Relaxed structures: amorphous Si78B22 oxynitride with 30% N

A learned potential made each cell by melting and quenching, and DFT then relaxed it at 0 K.

A cell of the glass, with its volume free (B8N18O43Si29), relaxed in r2SCAN+rVV10:
98
Lattice="10.7912 0 0 0 10.7912 0 0 0 10.7912" pbc="T T T"
B 4.299 9.081 0.029
O 3.955 7.79 0.345
B 0.97 0.152 0.487
N 8.669 1.329 0.485
O 0.391 9.672 0.511
O 7.728 7.601 0.727
O 4.976 9.978 0.689
O 0.449 1.192 1.199
Si 5.562 0.609 1.273
Si 9.699 1.201 1.847
O 4.348 1.522 1.785
Si 10.589 9.154 1.959
O 9.793 7.736 2.05
O 6.876 0.333 2.192
Si 8.211 7.343 2.298
O 9.684 10.439 2.481
B 3.361 1.911 2.645
O 7.43 5.955 2.606
O 2.963 3.219 2.695
O 9.634 2.52 2.83
O 1.158 8.866 2.777
O 3.457 6.006 3.035
O 5.263 4.264 3.136
O 2.84 0.915 3.396
Si 3.675 4.429 3.502
O 5.199 9.987 3.536
Si 6.591 5.012 3.653
O 8.012 8.114 3.733
Si 6.589 0.047 3.772
O 7.628 3.832 3.942
B 3.287 7.043 3.909
Si 9.093 3.268 4.218
B 2.03 0.347 4.316
Si 1.241 8.59 4.397
O 6.085 1.408 4.452
N 4.378 7.849 4.477
O 0.824 0.898 4.624
N 1.99 7.069 4.649
Si 4.149 9.544 4.733
O 10.451 8.785 4.834
N 2.421 9.82 4.796
N 7.912 10.415 4.799
Si 8.809 8.967 4.903
O 6.126 5.841 4.981
N 3.082 4.412 5.122
N 9.148 2.004 5.301
N 9.789 4.523 5.287
Si 5.176 6.953 5.692
Si 10.693 1.511 5.79
Si 2.505 5.882 5.824
Si 5.351 1.181 5.929
N 4.157 2.248 6.02
O 4.802 10.38 5.981
Si 8.285 0.76 6.075
B 3.516 3.422 6.194
O 0.785 2.746 6.428
O 8.528 8.622 6.473
Si 0.198 4.27 6.571
Si 8.651 4.73 6.641
O 3.89 6.431 6.558
N 9.947 0.331 6.8
O 7.372 3.793 6.81
O 6.055 7.773 6.779
N 6.83 1.214 6.941
O 8.144 6.208 6.863
N 1.264 5.594 6.964
Si 7.585 7.626 7.292
O 3.179 3.901 7.509
N 9.812 4.329 7.82
Si 6.927 2.668 7.892
O 1.751 10.684 8.017
Si 0.079 10.642 8.115
O 10.512 9.15 8.547
Si 1.664 5.961 8.6
N 5.546 3.337 8.667
Si 4.027 4.254 8.825
O 7.675 7.775 8.907
O 4.096 0.957 9.043
N 3.365 5.883 9.139
N 7.976 2.226 9.196
N 1.562 7.622 9.169
Si 2.858 10.764 9.192
O 10.58 0.911 9.311
B 0.209 8.179 9.357
Si 9.984 4.643 9.471
O 3.688 9.245 9.472
O 0.689 5.23 9.627
Si 3.141 7.472 9.731
Si 4.849 2.225 9.776
Si 9.497 1.942 9.91
O 8.705 5.52 10.016
O 10.077 7.566 10.141
O 3.672 3.322 10.17
Si 8.51 7.141 10.156
O 10.193 3.314 10.344
B 7.476 1.698 10.484
O 2.166 0.274 10.618
N 6.084 1.554 10.76

A cell of the glass, with its volume free (B9N19O43Si29), relaxed in r2SCAN+rVV10:
100
Lattice="10.8632 0 0 0 10.8632 0 0 0 10.8632" pbc="T T T"
N 1.674 6.569 0.098
Si 9.46 7.537 0.332
Si 0.56 9.967 0.274
O 6.58 5.516 0.412
O 8.745 1.968 0.639
O 10.395 0.038 1.141
N 3.59 5.096 1.248
B 0.845 6.074 1.154
O 10.384 6.429 1.159
O 8.456 8.462 1.217
Si 4.864 3.914 1.306
O 1.71 9.41 1.311
Si 9.946 1.511 1.633
O 0.242 2.654 1.719
B 6.739 5.49 1.796
O 5.25 2.459 1.967
N 1.327 5.213 2.233
B 2.78 5.127 2.447
N 7.809 6.124 2.411
N 5.79 4.76 2.519
Si 8.033 7.797 2.634
Si 0.431 3.881 2.792
O 3.296 1.469 2.891
B 4.675 1.682 2.856
Si 1.86 9.541 2.903
O 9.774 4.351 3.146
O 1.069 0.048 3.335
O 6.711 8.44 3.293
N 9.552 1.338 3.392
Si 9.013 5.731 3.503
N 9.505 7.381 3.461
O 3.346 9.748 3.512
O 1.231 8.277 3.698
N 3.333 4.921 3.798
N 5.256 0.894 3.941
B 8.592 2.06 4.02
Si 5.071 5.146 4.042
Si 3.624 0.38 4.099
O 1.165 3.373 4.154
Si 10.637 0.248 4.276
O 5.381 6.713 4.35
B 5.898 7.981 4.351
Si 10.627 8.179 4.391
O 9.974 9.673 4.454
N 7.527 2.526 4.649
Si 2.254 4.251 5.009
Si 6.462 1.103 5.1
O 8.585 5.573 5.073
O 7.452 10.72 5.262
N 5.62 4.123 5.362
O 5.661 8.822 5.408
O 2.926 0.754 5.488
B 6.992 3.628 5.571
O 8.041 8.14 5.613
O 0.297 0.691 5.731
N 10.627 7.326 5.868
O 3.164 3.311 5.958
O 1.379 5.177 6.029
Si 8.939 6.891 6.007
Si 7.074 9.348 6.154
Si 1.714 0.447 6.514
N 5.745 1.682 6.523
Si 4.686 3.094 6.467
O 7.648 3.831 6.724
Si 0.979 6.555 6.811
O 2.411 7.315 6.907
O 2.146 9.834 6.996
O 8.618 6.46 7.496
N 7.23 9.607 7.718
O 1.527 1.387 7.784
Si 2.823 8.608 7.795
N 4.643 2.976 8.189
Si 5.934 1.769 8.276
Si 7.937 3.838 8.307
O 4.349 8.596 8.314
N 0.291 6.506 8.455
O 9.475 4.307 8.603
Si 9.547 5.947 8.701
N 7.555 2.281 8.867
O 5.605 0.455 9.137
O 7.039 4.947 9.101
O 2.022 8.518 9.186
Si 6.745 10.086 9.174
Si 1.065 1.515 9.328
O 10.269 1.665 9.447
O 3.248 5.026 9.376
Si 3.623 3.443 9.477
B 4.861 8.239 9.575
Si 0.928 7.503 9.729
O 2.188 2.641 9.801
Si 8.661 1.417 9.912
O 5.959 8.901 10.047
O 8.039 10.78 9.998
O 1.317 0.114 10.118
N 8.662 6.47 10.106
B 7.426 5.693 10.191
O 4.288 7.234 10.338
N 10.63 8.567 10.461
O 4.733 3.316 10.667
Si 3.265 6.012 10.682

A cell of the glass, with its volume free (B8N18O43Si29), relaxed in r2SCAN+rVV10:
98
Lattice="11.0552 0 0 0 11.0552 0 0 0 11.0552" pbc="T T T"
Si 1.648 0.038 0.128
O 0.696 1.323 0.224
O 4.403 4.959 0.517
Si 6.135 1.061 0.764
O 7.205 5.071 0.817
O 8.198 9.946 0.802
N 4.687 1.992 0.943
O 5.508 10.64 1.101
N 2.678 10.839 1.26
Si 5.72 5.144 1.501
O 3.982 8.555 1.633
O 7.272 1.839 1.672
Si 4.078 10.168 1.765
O 5.661 6.613 2.153
Si 8.437 10.286 2.405
O 9.624 0.363 2.469
Si 4.493 2.59 2.573
N 5.639 3.902 2.62
O 2.893 2.791 2.704
Si 4.364 7.407 2.673
O 3.133 6.347 2.834
Si 6.908 2.784 2.99
O 7.077 10.669 3.187
O 4.303 10.609 3.317
O 0.422 6.697 3.435
O 8.99 9.128 3.45
O 8.292 3.537 3.456
N 0.161 2.414 3.623
N 5.629 1.765 3.733
Si 10.352 0.899 3.838
Si 1.789 2.965 3.905
Si 1.919 6.111 3.857
Si 5.709 0.057 3.954
O 4.709 8.075 4.067
Si 9.678 3.169 4.291
O 1.806 4.559 4.257
B 0.478 7.423 4.635
O 10.788 10.619 4.666
O 9.209 1.652 4.768
Si 9.715 9.374 4.901
O 2.608 2.196 5.079
N 1.826 7.292 5.14
O 10.115 4.386 5.264
O 10.527 8.045 5.265
Si 5.239 8.674 5.448
O 5.727 10.232 5.357
O 6.503 7.667 5.801
O 5.05 5.538 6.254
O 8.821 9.653 6.25
B 2.799 2.259 6.41
O 3.943 8.527 6.445
O 0.467 2.765 6.625
Si 2.583 7.634 6.617
Si 10.414 3.978 6.863
Si 6.263 6.461 6.861
N 3.522 3.27 7.143
O 2.181 1.304 7.24
N 8.95 3.191 7.213
Si 3.945 4.942 7.279
O 7.325 5.347 7.345
N 2.792 6.134 7.409
O 8.973 0.781 7.596
B 1.001 1.937 7.565
B 8.359 1.974 7.648
Si 9.23 10.277 7.709
O 10.801 9.895 7.916
N 10.833 5.065 8.049
Si 7.771 3.98 8.134
O 5.872 7.357 8.141
N 1.739 8.035 8.126
N 7.06 2.361 8.255
B 2.225 6.71 8.599
O 0.498 1.901 8.823
Si 3.871 3.081 8.827
N 4.468 4.711 8.921
Si 0.768 9.153 8.899
O 8.535 9.815 9.113
B 6.337 1.691 9.314
N 4.937 1.981 9.534
N 8.514 4.412 9.61
Si 10.251 4.733 9.553
Si 6.086 7.715 9.682
O 1.481 10.262 9.833
O 2.414 6.23 9.89
O 6.261 9.257 10.03
O 10.967 8.305 10.093
Si 1.067 2.517 10.22
N 2.784 2.665 10.155
Si 3.977 5.731 10.204
O 7.451 6.995 10.167
N 6.939 0.788 10.309
Si 7.526 10.234 10.343
O 4.766 7.135 10.373
O 0.164 3.818 10.527
B 10.409 7.235 10.469
B 4.069 2.119 10.736
Si 8.134 5.641 10.691
N 9.859 6.082 10.789

A cell of the glass, with its volume free (B8N18O43Si29), relaxed in r2SCAN+rVV10:
98
Lattice="10.8279 0 0 0 10.8279 0 0 0 10.8279" pbc="T T T"
N 4.742 1.462 0.133
O 0.204 10.625 0.113
B 3.366 1.111 0.154
Si 5.477 10.714 0.244
O 6.241 6.983 0.358
Si 8.173 0.467 0.534
N 2.191 6.47 0.546
O 8.19 5.124 0.551
O 5.805 4.083 0.706
B 3.602 9.44 0.77
N 2.866 10.69 0.789
Si 0.441 6.428 0.958
O 10.809 7.995 0.961
O 8.868 9.879 0.962
Si 10.428 9.543 1.168
Si 3.225 6.836 1.89
N 3.794 8.466 1.852
N 5.651 10.296 1.917
N 7.66 1.111 2.115
O 10.25 5.755 2.131
Si 8.749 5.093 2.195
B 5.096 8.972 2.35
O 4.536 5.971 2.428
O 8.878 3.528 2.603
O 0.154 9.976 2.619
B 6.704 0.105 2.668
O 1.997 6.459 2.926
O 10.278 1.377 3.116
N 7.534 5.887 3.055
N 5.951 8.162 3.144
B 0.36 0.35 3.235
Si 8.777 2.003 3.154
Si 5.87 6.435 3.237
B 7.013 8.841 3.832
O 1.518 0.476 3.935
N 6.949 10.326 3.953
Si 2.071 6.789 4.499
N 8.063 8.161 4.521
O 2.178 8.441 4.616
Si 7.737 6.438 4.743
O 8.422 2.052 4.796
B 2.244 1.103 4.889
N 6.016 6.127 4.976
O 3.325 5.968 5.065
N 0.583 6.771 5.338
O 10.415 9.428 5.25
O 3.314 0.431 5.413
O 1.949 2.364 5.358
O 8.9 5.602 5.467
Si 0.862 8.483 5.577
Si 6.733 10.678 5.561
Si 8.931 8.977 5.783
O 0.143 4.176 5.982
Si 4.639 6.199 6.003
O 5.765 1.013 6.098
Si 10.396 5.675 6.14
O 8.377 10.725 6.112
Si 8.988 1.495 6.238
O 6.333 9.305 6.271
O 10.577 1.621 6.439
Si 0.875 2.837 6.462
Si 4.261 0.647 6.713
O 4.406 7.654 6.684
O 1.358 8.841 7.043
N 8.668 8.103 7.086
O 4.501 5.125 7.196
Si 5.276 8.803 7.375
O 8.316 1.991 7.613
O 4.358 10.122 7.597
O 3.729 1.779 7.675
O 10.317 6.082 7.706
O 1.547 3.085 7.92
Si 9.463 7.404 8.288
Si 1.203 8.527 8.597
O 6.028 8.25 8.689
Si 2.862 2.601 8.781
Si 4.752 5.165 8.811
O 1.857 7.122 9.017
O 10.485 8.444 9.033
Si 8.212 2.467 9.178
O 9.059 3.858 9.241
N 6.361 5.162 9.186
O 1.935 9.792 9.248
N 4.008 3.697 9.444
O 6.653 2.498 9.532
O 8.649 6.655 9.476
N 4.086 6.565 9.692
Si 9.237 5.256 9.994
B 2.681 6.695 10.019
N 2.314 1.611 10.082
Si 5.273 7.77 10.058
O 8.913 1.52 10.344
Si 1.672 0.054 10.389
Si 5.325 2.989 10.353
O 6.944 10.774 10.436
O 10.728 5.497 10.539
N 4.6 9.311 10.541
Si 6.522 5.392 10.791

A cell of the glass, with its volume free (B8N18O41Si28), relaxed in r2SCAN+rVV10:
95
Lattice="11.2874 0 0 0 11.2874 0 0 0 11.2874" pbc="T T T"
Si 2.971 7.271 0.001
Si 1.816 1.484 0.166
O 6.943 9.708 0.215
B 5.809 10.491 0.333
O 4.52 7.062 0.399
N 0.159 1.106 0.514
O 7.348 2.746 0.809
O 2.646 0.263 0.907
O 6.375 5.401 1.008
Si 3.173 10.04 1.012
O 2.117 2.861 1.058
O 2.087 6.467 1.069
O 4.799 10.048 1.087
Si 8.182 1.401 1.23
Si 7.183 4.129 1.672
Si 5.268 6.405 1.667
O 7.173 0.455 2.087
Si 10.942 1.237 2.138
O 9.441 1.843 2.134
B 1.478 3.224 2.22
N 8.71 4.56 2.184
O 2.851 9.304 2.443
Si 2.353 5.909 2.579
O 5.934 7.585 2.589
N 4.089 5.566 2.669
O 1.554 4.502 2.752
O 0.661 2.293 2.871
O 6.16 3.792 2.902
O 10.838 11.071 2.874
O 8.289 8.744 2.999
B 8.827 5.479 3.061
B 9.29 7.844 3.313
N 10.663 8.148 3.303
Si 4.732 4.229 3.517
O 3.714 2.936 3.557
N 1.765 7.141 3.638
Si 6.753 8.572 3.575
Si 6.854 0.385 3.659
Si 10.887 9.786 3.835
N 8.844 6.544 3.906
Si 2.344 8.753 3.889
N 6.098 10.116 3.944
O 3.67 0.181 4.119
O 5.784 1.481 4.14
B 0.381 7.302 4.149
O 8.178 0.95 4.429
Si 4.211 1.671 4.426
O 1.099 9.675 4.428
Si 4.613 10.271 4.832
O 9.779 9.903 5.043
O 5.099 4.486 5.088
O 6.857 7.824 5.056
N 3.436 9.054 5.191
Si 7.952 6.691 5.364
N 0.075 6.947 5.471
Si 8.387 1.623 5.902
O 7.427 5.288 5.852
O 4.064 1.985 6.021
O 9.88 2.32 6.13
Si 6.303 4.18 6.104
B 10.266 7.077 6.119
N 7.121 2.659 6.387
O 11.064 0.282 6.513
O 9.031 7.138 6.545
N 4.802 10.605 6.514
Si 9.767 10.587 6.498
B 10.967 1.65 6.663
O 8.482 0.248 6.809
Si 3.245 9.84 6.819
Si 4.23 0.796 7.138
N 2.64 0.14 7.449
O 0.692 2.183 7.423
O 9.964 9.467 7.635
O 5.713 4.172 7.651
Si 6.33 2.687 7.938
O 2.862 8.843 8.028
Si 1.651 1.213 8.34
N 5.259 1.399 8.33
Si 10.5 9.638 9.155
O 7.334 10.804 9.194
N 7.294 2.295 9.29
O 0.535 8.752 9.286
Si 2.125 8.498 9.443
O 10.833 11.216 9.412
Si 6.36 0.794 9.493
B 8.635 2.465 9.513
N 9.905 2.47 9.744
N 2.048 1.607 9.825
O 2.491 6.925 9.761
O 9.291 9.241 10.171
Si 10.314 1.048 10.544
Si 8.123 10.303 10.559
O 5.668 0.405 10.91
N 2.678 8.984 11.029
N 8.82 0.418 11.256

A cell of the glass, with its volume free (B8N18O43Si29), relaxed in r2SCAN+rVV10:
98
Lattice="10.7884 0 0 0 10.7884 0 0 0 10.7884" pbc="T T T"
O 4.625 0.739 0.341
Si 1.335 1.974 0.468
N 7.747 10.604 0.513
O 4.699 6.115 0.757
Si 7.574 8.911 0.767
O 5.555 3.513 0.967
N 7.276 5.684 1.222
O 6.07 8.491 1.273
N 10.728 1.581 1.369
O 2.538 2.301 1.494
Si 5.641 5.046 1.548
O 0.804 9.797 1.579
O 8.455 2.244 1.797
B 9.775 2.578 1.868
Si 7.94 0.713 1.999
N 8.542 8.438 2.102
Si 8.002 6.763 2.403
B 5.709 7.818 2.425
Si 0.298 0.301 2.477
O 10.207 3.7 2.476
O 6.523 0.711 2.732
O 4.423 7.822 2.865
Si 2.841 2.008 3.048
O 4.937 5.129 2.987
O 9.312 6.106 2.994
O 4.337 1.488 3.198
O 6.63 7.109 3.208
B 9.133 9.161 3.151
N 9.262 10.709 3.166
N 1.574 0.864 3.54
Si 9.981 4.803 3.658
N 2.883 3.474 3.86
Si 5.821 1.65 3.988
O 0.688 5.304 4.091
O 3.202 9.562 4.174
Si 4.334 4.336 4.277
O 9.565 8.498 4.269
Si 4.31 8.429 4.351
N 7.659 1.856 4.579
N 5.741 3.364 4.575
O 5.791 9.065 4.595
Si 2.071 10.534 4.736
Si 1.874 4.425 4.819
O 0.743 9.618 4.847
N 8.915 4.299 4.884
Si 8.639 0.606 4.993
Si 7.377 3.399 5.146
B 10.673 8.611 5.06
O 5.396 0.776 5.304
N 3.27 5.258 5.433
O 3.928 7.544 5.641
Si 6.021 10.17 5.741
O 10.013 0.989 5.786
O 0.938 3.513 5.765
O 2.685 0.369 6.112
O 0.043 7.74 6.094
N 7.7 10.349 6.066
B 3.262 6.49 6.217
Si 8.811 4.792 6.524
O 8.549 6.406 6.612
O 7.436 3.909 6.737
O 5.019 9.714 6.924
B 10.14 1.205 7.16
Si 9.67 7.438 7.175
Si 3.542 10.32 7.231
Si 0.643 3.512 7.342
O 2.623 6.66 7.458
O 2.522 9.136 7.602
O 0.328 1.965 7.692
N 10.082 4.535 7.682
Si 8.201 10.264 7.719
N 9.003 8.807 7.915
O 9.253 0.677 8.024
O 2.053 3.874 8.003
O 3.851 0.288 8.582
Si 2.748 7.895 8.598
N 10.253 6.835 8.718
B 9.765 5.475 8.803
O 7.125 10.527 8.923
O 4.211 7.602 9.266
Si 2.718 3.757 9.46
O 6.197 5.857 9.497
Si 9.487 8.219 9.458
O 3.449 5.176 9.626
O 8.758 5.168 9.692
N 3.868 2.571 9.775
Si 4.653 6.203 9.94
Si 3.448 0.89 9.983
O 1.938 8.465 9.977
B 7.18 0.468 10.103
O 6.709 1.767 10.162
O 10.371 9.366 10.186
O 1.348 3.318 10.329
N 1.823 0.495 10.418
Si 7.578 6.093 10.362
N 8.102 7.769 10.36
Si 1.098 9.702 10.706
Si 5.263 2.256 10.77
